Relaxed structures: FrAu3Se2

In FrAu3Se2, one Se atom in 12 was replaced by S or I. All runs used one cell of 36 atoms, in which the atoms and the lattice relaxed.

FrAu3Se2 (P-3m1), relaxed in r2SCAN:
{"group": "P-3m1", "cell": {"a": 6.481, "c": 5.333}, "sites": [["Au", "3f", 0, 0.5, 0.5], ["Fr", "1a", 0, 0, 0], ["Se", "2d", "1/3", "2/3", 0.2045]]}

FrAu3Se2 (P-3m1), relaxed in PBEsol:
{"group": "P-3m1", "cell": {"a": 6.249, "c": 5.376}, "sites": [["Au", "3f", 0, 0.5, 0.5], ["Fr", "1a", 0, 0, 0], ["Se", "2d", "1/3", "2/3", 0.8061]]}

S substituting for Se in FrAu3Se2 (P-3m1), 1 in 12, relaxed in r2SCAN:
{"group": "P31m", "cell": {"a": 11.209, "c": 10.661}, "sites": [["Au", "3c", 0, 0.1645, 0.7475], ["Au", "3c", 0, 0.1678, 0.2489], ["Au", "6d", 0.1666, 0.501, 0.7529], ["Au", "6d", 0.1668, 0.501, 0.2504], ["Fr", "3c", 0, 0.6669, 0.4998], ["Fr", "3c", 0, 0.6734, 0.9982], ["S", "1a", 0, 0, 0.8812], ["Se", "1a", 0, 0, 0.3954], ["Se", "2b", "1/3", "2/3", 0.3993], ["Se", "2b", "1/3", "2/3", 0.9016], ["Se", "3c", 0, 0.3347, 0.6046], ["Se", "3c", 0, 0.3355, 0.1017]]}

S substituting for Se in FrAu3Se2 (P-3m1), 1 in 12, relaxed in PBEsol:
{"group": "P31m", "cell": {"a": 10.809, "c": 10.774}, "sites": [["Au", "3c", 0, 0.8318, 0.2491], ["Au", "3c", 0, 0.8336, 0.7471], ["Au", "6d", 0.1666, 0.6646, 0.7533], ["Au", "6d", 0.167, 0.6659, 0.2503], ["Fr", "3c", 0, 0.3254, 0.9981], ["Fr", "3c", 0, 0.3324, 0.4999], ["S", "1a", 0, 0, 0.8834], ["Se", "1a", 0, 0, 0.4001], ["Se", "2b", "1/3", "2/3", 0.4042], ["Se", "2b", "1/3", "2/3", 0.9074], ["Se", "3c", 0, 0.663, 0.5994], ["Se", "3c", 0, 0.6642, 0.0969]]}

I substituting for Se in FrAu3Se2 (P-3m1), 1 in 12, relaxed in r2SCAN (doubtful):
{"group": "P31m", "cell": {"a": 11.267, "c": 10.829}, "sites": [["Au", "3c", 0, 0.1385, 0.3031], ["Au", "3c", 0, 0.1693, 0.7557], ["Au", "6d", 0.166, 0.4994, 0.2407], ["Au", "6d", 0.1667, 0.5038, 0.7458], ["Fr", "3c", 0, 0.662, 0.9951], ["Fr", "3c", 0, 0.6665, 0.5061], ["I", "1a", 0, 0, 0.0532], ["Se", "1a", 0, 0, 0.6148], ["Se", "2b", "1/3", "2/3", 0.0969], ["Se", "2b", "1/3", "2/3", 0.5981], ["Se", "3c", 0, 0.3397, 0.3881], ["Se", "3c", 0, 0.3418, 0.8929]]}

I substituting for Se in FrAu3Se2 (P-3m1), 1 in 12, relaxed in PBEsol:
{"group": "P31m", "cell": {"a": 10.969, "c": 10.608}, "sites": [["Au", "3c", 0, 0.8341, 0.242], ["Au", "3c", 0, 0.858, 0.7024], ["Au", "6d", 0.1659, 0.6633, 0.7587], ["Au", "6d", 0.1666, 0.6638, 0.2536], ["Fr", "3c", 0, 0.3316, 0.4945], ["Fr", "3c", 0, 0.338, 0.0046], ["I", "1a", 0, 0, 0.9472], ["Se", "1a", 0, 0, 0.3957], ["Se", "2b", "1/3", "2/3", 0.4079], ["Se", "2b", "1/3", "2/3", 0.9122], ["Se", "3c", 0, 0.6572, 0.6047], ["Se", "3c", 0, 0.6597, 0.0995]]}
